Relaxed structures: V3GaC2

One point defect at a time was put into V3GaC2: V vacancy (6-fold site); Ga vacancy. The perfect cell has 48 atoms. Its lattice was held, and the atoms relaxed.

A neutral V vacancy (6-fold site) in V3GaC2 (P63/mmc), 48-atom cell, relaxed in r2SCAN:
{"group": "P-3m1", "cell": {"a": 5.837, "c": 17.603}, "sites": [["C", "2d", "1/3", "2/3", 0.0691], ["C", "2d", "1/3", "2/3", 0.4297], ["C", "6i", 0.1668, 0.3337, 0.5702], ["C", "6i", 0.1683, 0.3367, 0.9297], ["Ga", "2c", 0, 0, 0.2489], ["Ga", "6i", 0.003, 0.5015, 0.2491], ["V", "1b", 0, 0, 0.5], ["V", "2d", "1/3", "2/3", 0.6305], ["V", "2d", "1/3", "2/3", 0.8689], ["V", "3e", 0, 0.5, 0], ["V", "3f", 0, 0.5, 0.5], ["V", "6i", 0.1639, 0.3277, 0.1271], ["V", "6i", 0.1665, 0.333, 0.3698]]}

A neutral V vacancy (6-fold site) in V3GaC2 (P63/mmc), 48-atom cell, relaxed in PBEsol:
{"group": "P-3m1", "cell": {"a": 5.795, "c": 17.535}, "sites": [["C", "2d", "1/3", "2/3", 0.0689], ["C", "2d", "1/3", "2/3", 0.4301], ["C", "6i", 0.1668, 0.3336, 0.5699], ["C", "6i", 0.1669, 0.3338, 0.9308], ["Ga", "2c", 0, 0, 0.2487], ["Ga", "6i", 0.0019, 0.501, 0.2487], ["V", "1b", 0, 0, 0.5], ["V", "2d", "1/3", "2/3", 0.6305], ["V", "2d", "1/3", "2/3", 0.8698], ["V", "3e", 0, 0.5, 0], ["V", "3f", 0, 0.5, 0.5], ["V", "6i", 0.1641, 0.3283, 0.1271], ["V", "6i", 0.1665, 0.3331, 0.3696]]}

A neutral Ga vacancy in V3GaC2 (P63/mmc), 48-atom cell, relaxed in r2SCAN:
{"group": "P-6m2", "cell": {"a": 5.837, "c": 17.603}, "sites": [["C", "2h", "1/3", "2/3", 0.1766], ["C", "2i", "2/3", "1/3", 0.3188], ["C", "6n", 0.1667, 0.3335, 0.3189], ["C", "6n", 0.3338, 0.1669, 0.1781], ["Ga", "1b", 0, 0, 0.5], ["Ga", "3j", 0.0038, 0.5019, 0], ["Ga", "3k", 0.5001, 0.0002, 0.5], ["V", "2g", 0, 0, 0.2486], ["V", "2h", "1/3", "2/3", 0.379], ["V", "2i", "2/3", "1/3", 0.119], ["V", "6n", 0.1663, 0.3327, 0.1194], ["V", "6n", 0.3334, 0.1667, 0.379], ["V", "6n", 0.5004, 0.0007, 0.2487]]}

A neutral Ga vacancy in V3GaC2 (P63/mmc), 48-atom cell, relaxed in PBEsol:
{"group": "P-6m2", "cell": {"a": 5.795, "c": 17.535}, "sites": [["C", "2g", 0, 0, 0.1772], ["C", "2h", "1/3", "2/3", 0.3184], ["C", "6n", 0.0002, 0.5001, 0.1785], ["C", "6n", 0.3332, 0.1666, 0.3186], ["Ga", "1f", "2/3", "1/3", 0.5], ["Ga", "3j", 0.1656, 0.3312, 0], ["Ga", "3k", 0.1668, 0.3335, 0.5], ["V", "2g", 0, 0, 0.379], ["V", "2h", "1/3", "2/3", 0.1193], ["V", "2i", "2/3", "1/3", 0.2485], ["V", "6n", 0.0001, 0.5001, 0.379], ["V", "6n", 0.1669, 0.3337, 0.2486], ["V", "6n", 0.3336, 0.1668, 0.1192]]}
